Relaxed surfaces of ScAu2Ga (Cmcm)

Miller indices refer to the conventional cell with roughly a = 3.5 Å, b = 12.1 Å, c = 7.2 Å. A slab's termination, or an adsorbate's site, needn't be the most stable one. Unless it was free, the lattice is the bulk crystal's, which may come from another functional.

A (010) slab (8 Au, 4 Ga and 4 Sc atoms), relaxed in RPBE:
16
Lattice="3.5232 0 0 0 7.3664 0 0 0 26.8545" pbc="T T F"
Ga 0 5.525 7.567
Au 0 0.395 8.957
Au 0 3.289 8.957
Sc 1.762 5.525 10.011
Sc 1.762 1.842 10.807
Au 0 4.03 11.919
Au 0 7.02 11.919
Ga 0 1.842 13.431
Ga 1.762 5.525 13.423
Au 1.762 0.347 14.935
Au 1.762 3.336 14.935
Sc 0 5.525 16.048
Sc 0 1.842 16.844
Au 1.762 4.078 17.897
Au 1.762 6.972 17.897
Ga 1.762 1.842 19.287

A (010) slab with H added as an adsorbate (16 Au, 8 Ga, 1 H and 8 Sc atoms), relaxed in RPBE with the first 18 atoms held:
33
Lattice="7.0464 0 0 0 7.3664 0 0 0 26.8545" pbc="T T F"
Ga 0 5.525 6.317
Ga 3.523 5.525 6.317
Au 0 0.395 7.707
Au 3.523 0.395 7.707
Au 0 3.289 7.707
Au 3.523 3.289 7.707
Sc 1.762 5.525 8.761
Sc 5.285 5.525 8.761
Sc 1.762 1.842 9.557
Sc 5.285 1.842 9.557
Au 0 4.03 10.669
Au 3.523 4.03 10.669
Au 0 7.02 10.669
Au 3.523 7.02 10.669
Ga 0 1.842 12.181
Ga 3.523 1.842 12.181
Ga 1.762 5.525 12.173
Ga 5.285 5.525 12.173
Au 1.781 0.346 13.667
Au 5.274 0.354 13.684
Au 1.781 3.337 13.667
Au 5.274 3.329 13.684
Sc 3.52 5.525 14.773
Sc 7.03 5.524 14.768
Sc 0.062 1.842 15.544
Sc 3.52 1.842 15.61
Au 1.744 4.057 16.615
Au 5.26 4.097 16.623
Au 1.743 6.994 16.615
Au 5.261 6.952 16.623
Ga 5.581 1.841 17.933
Ga 1.265 1.842 18.103
H 1.772 1.842 19.595

A (010) slab with H added as an adsorbate (16 Au, 8 Ga, 1 H and 8 Sc atoms), relaxed in RPBE with the first 18 atoms held:
33
Lattice="7.0464 0 0 0 7.3664 0 0 0 26.8545" pbc="T T F"
Ga 0 5.525 6.317
Ga 3.523 5.525 6.317
Au 0 0.395 7.707
Au 3.523 0.395 7.707
Au 0 3.289 7.707
Au 3.523 3.289 7.707
Sc 1.762 5.525 8.761
Sc 5.285 5.525 8.761
Sc 1.762 1.842 9.557
Sc 5.285 1.842 9.557
Au 0 4.03 10.669
Au 3.523 4.03 10.669
Au 0 7.02 10.669
Au 3.523 7.02 10.669
Ga 0 1.842 12.181
Ga 3.523 1.842 12.181
Ga 1.762 5.525 12.173
Ga 5.285 5.525 12.173
Au 1.666 0.356 13.701
Au 5.38 0.356 13.701
Au 1.666 3.327 13.701
Au 5.38 3.327 13.701
Sc 3.523 5.525 14.627
Sc 0 5.525 14.878
Sc 3.523 1.842 15.44
Sc 0 1.842 15.924
Au 1.927 4.104 16.617
Au 5.12 4.104 16.617
Au 1.927 6.946 16.617
Au 5.12 6.946 16.617
H 0 1.842 18.035
Ga 2.056 1.842 18.031
Ga 4.99 1.842 18.031

A (010) slab with S added as an adsorbate (16 Au, 8 Ga, 1 S and 8 Sc atoms), relaxed in RPBE with the first 18 atoms held:
33
Lattice="7.0464 0 0 0 7.3664 0 0 0 26.8545" pbc="T T F"
Ga 0 5.525 6.317
Ga 3.523 5.525 6.317
Au 0 0.395 7.707
Au 3.523 0.395 7.707
Au 0 3.289 7.707
Au 3.523 3.289 7.707
Sc 1.762 5.525 8.761
Sc 5.285 5.525 8.761
Sc 1.762 1.842 9.557
Sc 5.285 1.842 9.557
Au 0 4.03 10.669
Au 3.523 4.03 10.669
Au 0 7.02 10.669
Au 3.523 7.02 10.669
Ga 0 1.842 12.181
Ga 3.523 1.842 12.181
Ga 1.762 5.525 12.173
Ga 5.285 5.525 12.173
Au 1.83 0.35 13.68
Au 5.216 0.35 13.68
Au 1.835 3.334 13.681
Au 5.211 3.334 13.681
Sc 0 5.525 14.696
Sc 3.523 5.527 14.819
Sc 0 1.843 15.407
Sc 3.523 1.843 15.841
Au 1.683 4.078 16.617
Au 5.363 4.078 16.617
Au 1.684 6.974 16.616
Au 5.362 6.974 16.616
Ga 1.688 1.843 18.117
Ga 5.358 1.843 18.117
S 0 1.84 19.663

A (010) slab (16 Au, 8 Ga and 8 Sc atoms), relaxed in RPBE with the first 18 atoms held:
32
Lattice="7.0464 0 0 0 7.3664 0 0 0 26.8545" pbc="T T F"
Ga 0 5.525 6.317
Ga 3.523 5.525 6.317
Au 0 0.395 7.707
Au 3.523 0.395 7.707
Au 0 3.289 7.707
Au 3.523 3.289 7.707
Sc 1.762 5.525 8.761
Sc 5.285 5.525 8.761
Sc 1.762 1.842 9.557
Sc 5.285 1.842 9.557
Au 0 4.03 10.669
Au 3.523 4.03 10.669
Au 0 7.02 10.669
Au 3.523 7.02 10.669
Ga 0 1.842 12.181
Ga 3.523 1.842 12.181
Ga 1.762 5.525 12.173
Ga 5.285 5.525 12.173
Au 1.832 0.348 13.688
Au 5.214 0.348 13.688
Au 1.836 3.338 13.688
Au 5.211 3.338 13.688
Sc 0 5.527 14.735
Sc 3.523 5.53 14.875
Sc 0 1.845 15.398
Sc 3.523 1.845 15.753
Au 1.657 4.073 16.64
Au 5.389 4.073 16.64
Au 1.654 6.988 16.642
Au 5.393 6.988 16.642
Ga 1.354 1.848 18.068
Ga 5.693 1.848 18.068
